Relaxed structures from a DFT study of these cases:
- butanethiol adsorbed on hydroxylated hexagonal La2O3(0001), with 10.0 OH per nm²
- the reaction OH* + BuSH → SBu* + H2O (BuSH = butanethiol) on hydroxylated hexagonal La2O3(0001), with 10.0 OH per nm²
- the reaction BuSH → SBu* + H* (by S-H scission; BuSH = butanethiol) on hydroxylated hexagonal La2O3(0001), with 10.0 OH per nm²

They can include metastable forms and reference structures, such as a clean host or a free molecule. Learned potentials proposed many of the starting structures, and made any amorphous part.

A slab (C4H22La36O60S), relaxed in r2SCAN+rVV10 with the first 45 atoms held:
123
Lattice="11.7859 0 0 -5.893 10.2069 0 0 0 32.5" pbc="T T F"
O 1.963 1.134 6
O 5.892 1.134 6
O 9.82 1.134 6
O -0.001 4.536 6
O 3.927 4.536 6
O 7.856 4.536 6
O -1.966 7.938 6
O 1.963 7.938 6
O 5.892 7.938 6
La -0.001 2.267 6.603
La 3.928 2.267 6.603
La 7.856 2.267 6.603
La -1.965 5.67 6.603
La 1.963 5.67 6.603
La 5.892 5.67 6.603
La -3.93 9.072 6.603
La -0.001 9.072 6.603
La 3.928 9.072 6.603
O 3.926 0 8.106
O 7.855 0 8.106
O 11.784 0 8.106
O 1.962 3.402 8.106
O 5.891 3.402 8.106
O 9.82 3.402 8.106
O -0.002 6.805 8.106
O 3.926 6.805 8.106
O 7.855 6.805 8.106
La 1.96 1.131 9.585
La 5.888 1.131 9.585
La 9.817 1.131 9.585
La -0.005 4.533 9.585
La 3.924 4.533 9.585
La 7.853 4.533 9.585
La -1.969 7.936 9.585
La 1.96 7.936 9.585
La 5.888 7.936 9.585
O -0.004 2.265 10.241
O 3.924 2.265 10.241
O 7.853 2.265 10.241
O -1.968 5.668 10.241
O 1.96 5.668 10.241
O 5.889 5.668 10.241
O -3.933 9.07 10.241
O -0.004 9.07 10.241
O 3.924 9.07 10.241
O 5.896 1.047 12.015
O 1.895 1.183 12.04
O 9.878 1.167 12.039
O 5.896 7.933 11.958
O 4.003 4.567 12.075
O 7.807 4.57 12.1
O -1.949 7.906 12.133
O 1.898 7.879 12.118
O -0.012 4.561 12.285
La 3.925 2.223 12.689
La 7.867 2.218 12.675
La 2.064 5.632 12.747
La 5.889 5.783 12.733
La -4.003 9.117 12.746
La -0.007 9.071 12.667
La 3.955 9.074 12.731
La -0.002 2.235 12.8
La -2.059 5.647 12.763
O 5.935 2.768 14.22
O 5.725 9.888 14.195
O 9.276 3.185 14.345
O 4.032 7.111 14.256
O -4.037 7.324 14.326
O 8.118 0.111 14.406
O 3.648 0.267 14.419
O 2.602 3.268 14.35
H 5.909 3.648 14.677
O -0.075 8.65 15.018
O 1.646 5.879 15.114
O 5.96 5.189 15.231
O -1.778 5.799 15.168
O 0.107 2.347 15.335
La 9.867 1.274 15.682
La 5.863 7.801 15.742
La 5.88 0.778 15.754
La 3.722 4.75 15.813
La 2.181 1.435 15.892
La 8.092 4.533 15.921
La -2.141 7.988 15.898
La 2.021 8.023 15.886
La -0.005 4.613 16.114
O 7.653 2.193 16.744
O 4.423 2.549 16.735
O 4.095 9.345 16.773
O -4.436 9.464 16.772
O 7.877 6.622 17.242
O 3.869 6.622 17.28
O -0.062 6.93 17.317
O -1.792 3.553 17.407
O 1.909 3.654 17.363
O -1.783 9.99 17.371
H -3.953 9.354 17.599
O 1.145 9.695 17.599
H 7.673 1.902 17.662
H 4.295 2.389 17.675
H 3.976 9.096 17.703
H 0.423 9.103 17.857
H 7.808 6.702 18.197
H 3.844 6.955 18.184
H 9.771 3.365 18.322
H 2.128 3.705 18.296
H -0.059 6.882 18.278
H -1.423 10.088 18.256
H 9.619 0.944 18.85
H 0.164 2.114 18.893
H 2.136 9.395 18.906
H 5.831 9.845 19.002
H 2.295 0.814 19.117
C 11.408 0.257 19.849
C 9.902 0.456 19.788
C 0.383 1.579 19.825
S 3.106 9.073 19.877
C 1.887 1.377 19.963
H 2.422 2.328 20.019
H 9.566 1.095 20.609
H 0.025 2.22 20.64
H 5.767 9.91 20.76
H 2.127 0.817 20.87

A slab (C4H22La36O60S), relaxed in r2SCAN+rVV10 with the first 45 atoms held:
123
Lattice="11.7859 0 0 -5.893 10.2069 0 0 0 32.5" pbc="T T F"
O 1.963 1.134 6
O 5.892 1.134 6
O 9.82 1.134 6
O -0.001 4.536 6
O 3.927 4.536 6
O 7.856 4.536 6
O -1.966 7.938 6
O 1.963 7.938 6
O 5.892 7.938 6
La -0.001 2.267 6.603
La 3.928 2.267 6.603
La 7.856 2.267 6.603
La -1.965 5.67 6.603
La 1.963 5.67 6.603
La 5.892 5.67 6.603
La -3.93 9.072 6.603
La -0.001 9.072 6.603
La 3.928 9.072 6.603
O 3.926 0 8.106
O 7.855 0 8.106
O 11.784 0 8.106
O 1.962 3.402 8.106
O 5.891 3.402 8.106
O 9.82 3.402 8.106
O -0.002 6.805 8.106
O 3.926 6.805 8.106
O 7.855 6.805 8.106
La 1.96 1.131 9.585
La 5.888 1.131 9.585
La 9.817 1.131 9.585
La -0.005 4.533 9.585
La 3.924 4.533 9.585
La 7.853 4.533 9.585
La -1.969 7.936 9.585
La 1.96 7.936 9.585
La 5.888 7.936 9.585
O -0.004 2.265 10.241
O 3.924 2.265 10.241
O 7.853 2.265 10.241
O -1.968 5.668 10.241
O 1.96 5.668 10.241
O 5.889 5.668 10.241
O -3.933 9.07 10.241
O -0.004 9.07 10.241
O 3.924 9.07 10.241
O 5.884 1.041 12.03
O 1.889 1.164 12.043
O 9.884 1.172 12.042
O 5.887 7.934 11.961
O 3.979 4.574 12.091
O 7.778 4.575 12.076
O -1.921 7.886 12.122
O 1.939 7.905 12.139
O 0.003 4.559 12.251
La 3.903 2.223 12.668
La 7.866 2.23 12.686
La 2.047 5.637 12.745
La 5.888 5.781 12.734
La -3.972 9.083 12.747
La -0.005 9.061 12.658
La -0.012 2.247 12.807
La -2.061 5.623 12.751
La 3.995 9.111 12.751
O 5.852 2.819 14.183
O 5.996 9.871 14.22
O 2.509 3.202 14.329
O 9.241 3.285 14.285
O -4.046 7.173 14.312
O 4.052 7.28 14.32
O 3.666 0.186 14.418
O 8.131 0.255 14.459
H 5.881 3.687 14.668
O 0.036 8.699 15.023
O 1.749 5.825 15.124
O -1.659 5.886 15.111
O 5.858 5.198 15.247
O -0.053 2.363 15.342
La 5.872 0.817 15.664
La 1.965 1.327 15.733
La 5.903 7.822 15.742
La 8.085 4.712 15.823
La 9.685 1.448 15.88
La 3.698 4.598 15.874
La -2.01 8.015 15.935
La 2.113 7.978 15.883
La 0.003 4.644 16.155
O 7.431 2.435 16.649
O 4.19 2.271 16.712
O 4.18 9.387 16.744
O -4.141 9.414 16.872
O 3.884 6.599 17.243
O -1.945 3.784 17.316
O 7.921 6.689 17.291
O 0.059 6.89 17.257
O 1.858 3.551 17.383
H 7.732 2.244 17.554
O -1.154 9.699 17.576
H 4.101 2.28 17.669
H -4.093 8.957 17.718
H 4.097 9.355 17.705
O 1.359 9.657 17.663
H 0.401 9.624 17.965
H 9.801 3.218 18.107
H -1.79 10.146 18.14
H 7.998 6.498 18.23
H 3.888 6.706 18.197
H 0.034 7.199 18.167
H 7.822 0.014 18.275
H 1.909 3.486 18.34
H 5.491 3.945 18.436
H 6.287 1.653 18.922
S 9.194 1.258 19.151
H 8.096 3.401 19.417
C 5.519 4.244 19.49
H 6.4 4.877 19.615
H 4.643 4.862 19.696
C 6.571 1.96 19.935
C 8.02 2.439 19.935
H 4.573 2.554 20.433
C 5.566 3.016 20.399
H 6.495 1.064 20.558
H 8.35 2.612 20.963
H 5.787 3.325 21.426

A slab (C4H22La36O60S), relaxed in r2SCAN+rVV10 with the first 45 atoms held:
123
Lattice="11.7859 0 0 -5.893 10.2069 0 0 0 32.5" pbc="T T F"
O 1.963 1.134 6
O 5.892 1.134 6
O 9.82 1.134 6
O -0.001 4.536 6
O 3.927 4.536 6
O 7.856 4.536 6
O -1.966 7.938 6
O 1.963 7.938 6
O 5.892 7.938 6
La -0.001 2.267 6.603
La 3.928 2.267 6.603
La 7.856 2.267 6.603
La -1.965 5.67 6.603
La 1.963 5.67 6.603
La 5.892 5.67 6.603
La -3.93 9.072 6.603
La -0.001 9.072 6.603
La 3.928 9.072 6.603
O 3.926 0 8.106
O 7.855 0 8.106
O 11.784 0 8.106
O 1.962 3.402 8.106
O 5.891 3.402 8.106
O 9.82 3.402 8.106
O -0.002 6.805 8.106
O 3.926 6.805 8.106
O 7.855 6.805 8.106
La 1.96 1.131 9.585
La 5.888 1.131 9.585
La 9.817 1.131 9.585
La -0.005 4.533 9.585
La 3.924 4.533 9.585
La 7.853 4.533 9.585
La -1.969 7.936 9.585
La 1.96 7.936 9.585
La 5.888 7.936 9.585
O -0.004 2.265 10.241
O 3.924 2.265 10.241
O 7.853 2.265 10.241
O -1.968 5.668 10.241
O 1.96 5.668 10.241
O 5.889 5.668 10.241
O -3.933 9.07 10.241
O -0.004 9.07 10.241
O 3.924 9.07 10.241
O 5.88 1.048 12.013
O 1.892 1.164 12.044
O 9.887 1.174 12.042
O 5.879 7.936 11.959
O 3.969 4.569 12.096
O 7.771 4.564 12.08
O -1.905 7.88 12.114
O 1.946 7.909 12.136
O 0.009 4.563 12.275
La 3.907 2.217 12.673
La 7.856 2.216 12.696
La -2.069 5.632 12.73
La 5.883 5.782 12.732
La -3.958 9.072 12.73
La 0.001 9.074 12.668
La -0.013 2.247 12.796
La 2.056 5.649 12.768
La 3.991 9.112 12.757
O 5.839 2.774 14.217
O 6.094 9.854 14.243
O 2.486 3.195 14.331
O 9.189 3.264 14.342
O -4.04 7.1 14.263
O 4.038 7.315 14.326
O 3.663 0.106 14.389
O 8.129 0.278 14.434
H 5.859 3.654 14.675
O 0.07 8.658 15.016
O -1.631 5.884 15.075
O 5.802 5.187 15.229
O 1.78 5.8 15.179
O -0.13 2.338 15.326
La 1.897 1.265 15.661
La 5.926 7.8 15.746
La 5.881 0.782 15.76
La 8.057 4.749 15.768
La 9.593 1.438 15.935
La 3.683 4.523 15.918
La -2.016 8.02 15.868
La 2.126 7.993 15.928
La -0.005 4.617 16.091
O 7.363 2.556 16.721
O 4.308 9.374 16.691
O 4.112 2.225 16.762
O -4.149 9.381 16.858
O -1.951 3.767 17.346
O 3.875 6.559 17.285
O 7.918 6.625 17.257
O 0.026 6.911 17.298
O 1.684 3.424 17.424
O 1.67 9.985 17.396
O -1.363 9.762 17.535
H 4.077 1.731 17.592
H 3.973 9.379 17.594
H 7.467 2.418 17.668
H -3.609 9.36 17.658
H -0.655 9.289 17.989
H 3.931 6.663 18.238
H -3.875 6.84 18.193
H 0.159 2.21 18.334
H 2.141 3.311 18.261
H -2.162 3.823 18.281
H 0.008 6.919 18.259
H 1.437 10.089 18.322
H 6.095 9.628 18.754
S -0.813 1.578 19.042
H 2.112 0.949 19.213
C 0.161 0.134 19.581
H -3.514 8.727 19.719
C 1.565 0.486 20.044
H 4.307 0.039 20.108
H 5.481 9.898 20.4
C -3.552 9.471 20.525
H 1.517 1.234 20.842
C -2.133 9.82 20.952
H -1.59 8.938 21.296
H -4.094 9 21.352
H 3.754 0.342 21.767

A slab (C4H22La36O60S), relaxed in r2SCAN+rVV10 with the first 45 atoms held:
123
Lattice="11.7859 0 0 -5.893 10.2069 0 0 0 32.5" pbc="T T F"
O 1.963 1.134 6
O 5.892 1.134 6
O 9.82 1.134 6
O -0.001 4.536 6
O 3.927 4.536 6
O 7.856 4.536 6
O -1.966 7.938 6
O 1.963 7.938 6
O 5.892 7.938 6
La -0.001 2.267 6.603
La 3.928 2.267 6.603
La 7.856 2.267 6.603
La -1.965 5.67 6.603
La 1.963 5.67 6.603
La 5.892 5.67 6.603
La -3.93 9.072 6.603
La -0.001 9.072 6.603
La 3.928 9.072 6.603
O 3.926 0 8.106
O 7.855 0 8.106
O 11.784 0 8.106
O 1.962 3.402 8.106
O 5.891 3.402 8.106
O 9.82 3.402 8.106
O -0.002 6.805 8.106
O 3.926 6.805 8.106
O 7.855 6.805 8.106
La 1.96 1.131 9.585
La 5.888 1.131 9.585
La 9.817 1.131 9.585
La -0.005 4.533 9.585
La 3.924 4.533 9.585
La 7.853 4.533 9.585
La -1.969 7.936 9.585
La 1.96 7.936 9.585
La 5.888 7.936 9.585
O -0.004 2.265 10.241
O 3.924 2.265 10.241
O 7.853 2.265 10.241
O -1.968 5.668 10.241
O 1.96 5.668 10.241
O 5.889 5.668 10.241
O -3.933 9.07 10.241
O -0.004 9.07 10.241
O 3.924 9.07 10.241
O 5.874 1.049 12.015
O 1.894 1.157 12.04
O 9.89 1.183 12.043
O 5.886 7.935 11.963
O 3.97 4.571 12.102
O 7.778 4.574 12.078
O -1.909 7.875 12.113
O 1.945 7.905 12.131
O 0 4.562 12.264
La 3.902 2.222 12.683
La 7.847 2.222 12.681
La 5.885 5.781 12.737
La -3.951 9.067 12.74
La 0 9.071 12.658
La 3.989 9.115 12.738
La 0.001 2.249 12.793
La -2.068 5.633 12.75
La 2.047 5.642 12.765
O 5.848 2.789 14.208
O 6.08 9.869 14.241
O 2.472 3.182 14.338
O 9.159 3.267 14.344
O -4.044 7.097 14.285
O 4.046 7.316 14.314
O 3.647 0.127 14.398
O 8.135 0.256 14.388
H 5.857 3.663 14.68
O 0.046 8.655 14.995
O -1.658 5.85 15.128
O 1.749 5.8 15.157
O -0.128 2.351 15.331
O 5.818 5.182 15.258
La 5.871 0.772 15.729
La 1.894 1.251 15.671
La 5.905 7.823 15.735
La 8.057 4.74 15.796
La 9.596 1.432 15.869
La 3.676 4.562 15.929
La -1.974 8 15.948
La 2.117 8.002 15.891
La 0.002 4.61 16.153
O 4.102 2.187 16.688
O 7.313 2.54 16.782
O 4.419 9.498 16.769
O -4.038 9.389 16.901
O 3.869 6.702 17.188
O 7.892 6.669 17.316
O 0.064 6.872 17.283
O 1.723 9.991 17.349
O 1.833 3.534 17.437
O -1.933 3.621 17.367
H 7.529 2.128 17.628
H 3.912 2.226 17.629
H 3.963 9.352 17.606
O -1.101 9.665 17.564
H -4.069 8.86 17.705
H 6.088 3.618 17.949
H -1.892 10.082 17.92
H 1.041 9.826 18.013
H 4.012 6.571 18.129
H -0.018 7.274 18.153
H 9.55 3.641 18.278
H 7.832 6.466 18.254
H 1.825 3.509 18.396
S 5.59 4.413 18.942
H 5.816 1.387 18.99
H 3.928 2.831 19.702
H -0.006 9.22 19.856
C 5.81 1.816 19.998
C 4.953 3.069 20.004
H 6.846 2.077 20.244
H 4.231 0.58 20.773
C 0.164 9.653 20.846
C 5.294 0.758 20.97
H 4.897 3.501 21.006
H 1.238 9.806 20.974
H -0.164 8.929 21.594
H 5.359 1.143 21.993

A slab (C4H22La36O60S), relaxed in r2SCAN+rVV10 with the first 45 atoms held:
123
Lattice="11.7859 0 0 -5.893 10.2069 0 0 0 32.5" pbc="T T F"
O 1.963 1.134 6
O 5.892 1.134 6
O 9.82 1.134 6
O -0.001 4.536 6
O 3.927 4.536 6
O 7.856 4.536 6
O -1.966 7.938 6
O 1.963 7.938 6
O 5.892 7.938 6
La -0.001 2.267 6.603
La 3.928 2.267 6.603
La 7.856 2.267 6.603
La -1.965 5.67 6.603
La 1.963 5.67 6.603
La 5.892 5.67 6.603
La -3.93 9.072 6.603
La -0.001 9.072 6.603
La 3.928 9.072 6.603
O 3.926 0 8.106
O 7.855 0 8.106
O 11.784 0 8.106
O 1.962 3.402 8.106
O 5.891 3.402 8.106
O 9.82 3.402 8.106
O -0.002 6.805 8.106
O 3.926 6.805 8.106
O 7.855 6.805 8.106
La 1.96 1.131 9.585
La 5.888 1.131 9.585
La 9.817 1.131 9.585
La -0.005 4.533 9.585
La 3.924 4.533 9.585
La 7.853 4.533 9.585
La -1.969 7.936 9.585
La 1.96 7.936 9.585
La 5.888 7.936 9.585
O -0.004 2.265 10.241
O 3.924 2.265 10.241
O 7.853 2.265 10.241
O -1.968 5.668 10.241
O 1.96 5.668 10.241
O 5.889 5.668 10.241
O -3.933 9.07 10.241
O -0.004 9.07 10.241
O 3.924 9.07 10.241
O 5.883 1.051 12.013
O 1.891 1.16 12.042
O 9.892 1.185 12.038
O 5.887 7.935 11.964
O 3.972 4.57 12.105
O 7.78 4.569 12.086
O -1.918 7.884 12.121
O 1.935 7.901 12.136
O -0.001 4.553 12.253
La 3.905 2.212 12.689
La 7.857 2.218 12.682
La -2.06 5.634 12.742
La 2.038 5.635 12.745
La 5.889 5.782 12.729
La -0.004 9.076 12.654
La 3.989 9.122 12.743
La -0.001 2.24 12.814
La -3.966 9.08 12.753
O 5.864 2.779 14.218
O 6.017 9.88 14.225
O 2.495 3.18 14.341
O 9.196 3.246 14.338
O -4.057 7.114 14.289
O 4.023 7.331 14.341
O 3.643 0.165 14.423
O 8.174 0.234 14.404
H 5.857 3.656 14.68
O 0.044 8.694 14.99
O 1.72 5.806 15.132
O -1.662 5.859 15.107
O 5.815 5.198 15.231
O -0.093 2.359 15.376
La 1.931 1.302 15.748
La 5.9 7.819 15.736
La 5.887 0.792 15.772
La 8.05 4.735 15.772
La 9.62 1.428 15.872
La 3.663 4.589 15.893
La -1.979 8.008 15.93
La 2.093 7.994 15.85
La -0.012 4.637 16.178
O 7.378 2.533 16.743
O 4.135 2.254 16.751
O -4.034 9.3 16.785
O 4.584 9.581 16.965
O 3.906 6.702 17.198
O 7.94 6.612 17.322
O 0.049 6.907 17.262
O -1.932 3.644 17.375
O 1.879 3.725 17.427
O 1.789 9.939 17.356
H 3.926 9.389 17.646
O -1.081 9.675 17.57
H 4.07 2.237 17.711
H 7.509 2.29 17.666
H -4.05 8.884 17.653
H 1.105 9.795 18.024
H -0.081 0.224 18.108
H -0.033 7.379 18.096
H -1.795 10.086 18.066
H 1.88 3.229 18.249
H 3.884 6.755 18.157
H 9.487 3.671 18.261
H 7.978 6.526 18.278
S 0.809 0.803 18.984
H 9.625 1.024 19.033
H -0.446 2.843 19.24
H 7.277 1.363 19.83
C -0.37 1.922 19.822
C 10.043 1.297 20.01
H 9.005 3.18 20.198
H 10.139 0.358 20.564
C 9.061 2.219 20.725
C 7.669 1.607 20.822
H 0.081 2.164 20.787
H 6.964 2.281 21.31
H 7.693 0.676 21.392
H 9.439 2.453 21.725

A slab (C4H22La36O60S), relaxed in r2SCAN+rVV10 with the first 45 atoms held:
123
Lattice="11.7859 0 0 -5.893 10.2069 0 0 0 32.5" pbc="T T F"
O 1.963 1.134 6
O 5.892 1.134 6
O 9.82 1.134 6
O -0.001 4.536 6
O 3.927 4.536 6
O 7.856 4.536 6
O -1.966 7.938 6
O 1.963 7.938 6
O 5.892 7.938 6
La -0.001 2.267 6.603
La 3.928 2.267 6.603
La 7.856 2.267 6.603
La -1.965 5.67 6.603
La 1.963 5.67 6.603
La 5.892 5.67 6.603
La -3.93 9.072 6.603
La -0.001 9.072 6.603
La 3.928 9.072 6.603
O 3.926 0 8.106
O 7.855 0 8.106
O 11.784 0 8.106
O 1.962 3.402 8.106
O 5.891 3.402 8.106
O 9.82 3.402 8.106
O -0.002 6.805 8.106
O 3.926 6.805 8.106
O 7.855 6.805 8.106
La 1.96 1.131 9.585
La 5.888 1.131 9.585
La 9.817 1.131 9.585
La -0.005 4.533 9.585
La 3.924 4.533 9.585
La 7.853 4.533 9.585
La -1.969 7.936 9.585
La 1.96 7.936 9.585
La 5.888 7.936 9.585
O -0.004 2.265 10.241
O 3.924 2.265 10.241
O 7.853 2.265 10.241
O -1.968 5.668 10.241
O 1.96 5.668 10.241
O 5.889 5.668 10.241
O -3.933 9.07 10.241
O -0.004 9.07 10.241
O 3.924 9.07 10.241
O 5.877 1.047 12.014
O 1.892 1.158 12.044
O 9.889 1.18 12.04
O 5.887 7.932 11.962
O 3.974 4.57 12.099
O 7.778 4.575 12.082
O -1.917 7.88 12.115
O 1.941 7.903 12.135
O 0.003 4.565 12.259
La 3.905 2.218 12.682
La 7.851 2.221 12.678
La -2.063 5.633 12.745
La 5.884 5.782 12.74
La -3.96 9.071 12.748
La -0.003 9.07 12.659
La 3.989 9.114 12.744
La -0.004 2.252 12.791
La 2.05 5.64 12.762
O 5.858 2.79 14.202
O 6.039 9.863 14.249
O 2.493 3.188 14.337
O 9.195 3.264 14.319
O -4.055 7.116 14.302
O 4.046 7.31 14.321
O 3.636 0.13 14.409
O 8.144 0.242 14.391
H 5.859 3.656 14.685
O 0.039 8.664 14.996
O -1.662 5.862 15.119
O 1.752 5.803 15.152
O -0.106 2.36 15.316
O 5.819 5.188 15.265
La 5.889 0.774 15.745
La 1.913 1.276 15.69
La 9.628 1.424 15.844
La 8.062 4.73 15.776
La 5.896 7.828 15.751
La 3.676 4.561 15.923
La -1.987 8.008 15.948
La 2.113 8.003 15.879
La 0.002 4.622 16.145
O 4.116 2.188 16.696
O 7.382 2.514 16.7
O 4.373 9.483 16.806
O -4.062 9.376 16.891
O 3.888 6.661 17.226
O 7.874 6.603 17.333
O 0.05 6.873 17.281
O 1.794 3.498 17.396
O -1.927 3.621 17.358
O 1.681 9.923 17.392
H 7.579 2.236 17.601
H 3.99 2.306 17.642
H 3.861 9.403 17.62
O -1.097 9.655 17.576
H -4.098 8.966 17.759
H 0.926 9.753 17.976
H -1.835 10.124 17.974
H -0.026 7.322 18.128
H 5.932 4.818 18.178
H 3.864 6.79 18.178
H 2 3.497 18.334
H -2.092 3.674 18.302
H 7.926 6.572 18.292
H 5.807 2.199 18.849
S 5.048 4.465 19.134
H 7.858 3.636 19.302
H 7.925 1.125 19.53
C 5.872 2.927 19.662
H 10.045 2.377 19.995
C 7.315 3.116 20.101
C 7.995 1.783 20.406
H 5.261 2.552 20.487
C 9.455 1.944 20.807
H 7.353 3.775 20.974
H 9.906 0.982 21.055
H 7.445 1.277 21.207
H 9.559 2.597 21.677

A slab (H12La36O60), relaxed in r2SCAN+rVV10 with the first 45 atoms held:
108
Lattice="11.7859 0 0 -5.893 10.2069 0 0 0 32.5" pbc="T T F"
O 1.963 1.134 6
O 5.892 1.134 6
O 9.82 1.134 6
O -0.001 4.536 6
O 3.927 4.536 6
O 7.856 4.536 6
O -1.966 7.938 6
O 1.963 7.938 6
O 5.892 7.938 6
La -0.001 2.267 6.603
La 3.928 2.267 6.603
La 7.856 2.267 6.603
La -1.965 5.67 6.603
La 1.963 5.67 6.603
La 5.892 5.67 6.603
La -3.93 9.072 6.603
La -0.001 9.072 6.603
La 3.928 9.072 6.603
O 3.926 0 8.106
O 7.855 0 8.106
O 11.784 0 8.106
O 1.962 3.402 8.106
O 5.891 3.402 8.106
O 9.82 3.402 8.106
O -0.002 6.805 8.106
O 3.926 6.805 8.106
O 7.855 6.805 8.106
La 1.96 1.131 9.585
La 5.888 1.131 9.585
La 9.817 1.131 9.585
La -0.005 4.533 9.585
La 3.924 4.533 9.585
La 7.853 4.533 9.585
La -1.969 7.936 9.585
La 1.96 7.936 9.585
La 5.888 7.936 9.585
O -0.004 2.265 10.241
O 3.924 2.265 10.241
O 7.853 2.265 10.241
O -1.968 5.668 10.241
O 1.96 5.668 10.241
O 5.889 5.668 10.241
O -3.933 9.07 10.241
O -0.004 9.07 10.241
O 3.924 9.07 10.241
O 5.895 1.047 12.012
O 1.892 1.178 12.043
O 9.883 1.163 12.042
O 5.895 7.932 11.962
O 4.001 4.572 12.081
O 7.805 4.574 12.097
O -1.951 7.904 12.133
O 1.903 7.88 12.117
O -0.012 4.565 12.271
La 3.926 2.222 12.684
La 7.868 2.218 12.672
La 2.057 5.633 12.746
La 5.891 5.781 12.738
La -0.008 9.07 12.665
La 3.955 9.075 12.739
La -0.001 2.246 12.793
La -2.058 5.644 12.765
La -3.999 9.111 12.751
O 5.933 2.783 14.205
O 5.721 9.862 14.234
O 9.28 3.2 14.324
O 2.594 3.265 14.337
O 4.027 7.13 14.291
O -4.037 7.322 14.341
O 8.118 0.121 14.396
O 3.646 0.255 14.411
H 5.908 3.655 14.675
O -0.071 8.642 15.007
O 1.643 5.868 15.114
O 5.952 5.197 15.235
O -1.767 5.802 15.169
O 0.102 2.349 15.314
La 5.894 0.774 15.746
La 9.858 1.289 15.679
La 3.719 4.741 15.798
La 5.865 7.821 15.761
La 2.172 1.427 15.87
La 8.093 4.543 15.908
La -2.129 7.991 15.904
La 2.019 8.027 15.894
La -0.005 4.61 16.126
O 7.647 2.228 16.74
O 4.414 2.538 16.704
O -4.377 9.448 16.768
O 4.124 9.381 16.838
O 3.839 6.618 17.292
O 7.896 6.598 17.262
O -0.038 6.92 17.319
O -1.786 3.54 17.39
O 1.91 3.618 17.37
O -1.741 9.986 17.391
O 1.269 9.761 17.527
H 7.669 1.797 17.604
H 4.291 2.353 17.64
H -3.895 9.385 17.601
H 3.77 9.307 17.73
H 0.597 9.217 17.957
H 7.872 6.663 18.22
H 3.853 6.792 18.235
H 9.673 3.303 18.26
H 2.116 3.675 18.306
H -0.052 6.917 18.281
H -1.359 10.048 18.27

A slab (H12La36O60), relaxed in r2SCAN+rVV10 with the first 45 atoms held:
108
Lattice="11.7859 0 0 -5.893 10.2069 0 0 0 32.5" pbc="T T F"
O 1.963 1.134 6
O 5.892 1.134 6
O 9.82 1.134 6
O -0.001 4.536 6
O 3.927 4.536 6
O 7.856 4.536 6
O -1.966 7.938 6
O 1.963 7.938 6
O 5.892 7.938 6
La -0.001 2.267 6.603
La 3.928 2.267 6.603
La 7.856 2.267 6.603
La -1.965 5.67 6.603
La 1.963 5.67 6.603
La 5.892 5.67 6.603
La -3.93 9.072 6.603
La -0.001 9.072 6.603
La 3.928 9.072 6.603
O 3.926 0 8.106
O 7.855 0 8.106
O 11.784 0 8.106
O 1.962 3.402 8.106
O 5.891 3.402 8.106
O 9.82 3.402 8.106
O -0.002 6.805 8.106
O 3.926 6.805 8.106
O 7.855 6.805 8.106
La 1.96 1.131 9.585
La 5.888 1.131 9.585
La 9.817 1.131 9.585
La -0.005 4.533 9.585
La 3.924 4.533 9.585
La 7.853 4.533 9.585
La -1.969 7.936 9.585
La 1.96 7.936 9.585
La 5.888 7.936 9.585
O -0.004 2.265 10.241
O 3.924 2.265 10.241
O 7.853 2.265 10.241
O -1.968 5.668 10.241
O 1.96 5.668 10.241
O 5.889 5.668 10.241
O -3.933 9.07 10.241
O -0.004 9.07 10.241
O 3.924 9.07 10.241
O 5.88 1.047 12.013
O 1.894 1.164 12.041
O 9.885 1.178 12.044
O 5.881 7.933 11.961
O 3.972 4.573 12.098
O 7.775 4.571 12.08
O -1.909 7.879 12.117
O 1.944 7.904 12.133
O 0.003 4.564 12.271
La 3.909 2.219 12.672
La 7.85 2.222 12.685
La -2.068 5.634 12.746
La 5.886 5.783 12.737
La -3.961 9.073 12.736
La 0.001 9.07 12.665
La -0.007 2.247 12.792
La 2.05 5.643 12.765
La 3.991 9.111 12.751
O 5.84 2.782 14.209
O 6.066 9.863 14.237
O 2.494 3.196 14.325
O 9.18 3.264 14.339
O -4.036 7.124 14.282
O 4.03 7.323 14.34
O 3.657 0.114 14.395
O 8.129 0.257 14.411
H 5.868 3.657 14.675
O 0.063 8.641 15.008
O -1.651 5.867 15.113
O 5.825 5.195 15.234
O 1.76 5.8 15.169
O -0.115 2.348 15.315
La 5.882 0.774 15.747
La 1.914 1.282 15.674
La 8.058 4.739 15.798
La 5.919 7.819 15.762
La 9.601 1.427 15.874
La 3.685 4.538 15.91
La -2.026 8.024 15.888
La 2.122 7.989 15.906
La -0.004 4.608 16.125
O 4.125 2.221 16.734
O 7.358 2.54 16.707
O -4.138 9.378 16.844
O 4.37 9.448 16.764
O 3.892 6.602 17.258
O 7.935 6.615 17.287
O 0.033 6.92 17.317
O 1.78 3.547 17.393
O -1.919 3.617 17.372
O 1.727 9.988 17.388
O -1.292 9.758 17.529
H 4.098 1.796 17.601
H 7.484 2.356 17.643
H 3.911 9.376 17.607
H -3.744 9.322 17.721
H -0.616 9.22 17.959
H 3.923 6.668 18.216
H -3.866 6.825 18.223
H 2.087 3.309 18.27
H 9.653 3.681 18.306
H 0.044 6.919 18.279
H 1.35 10.051 18.269
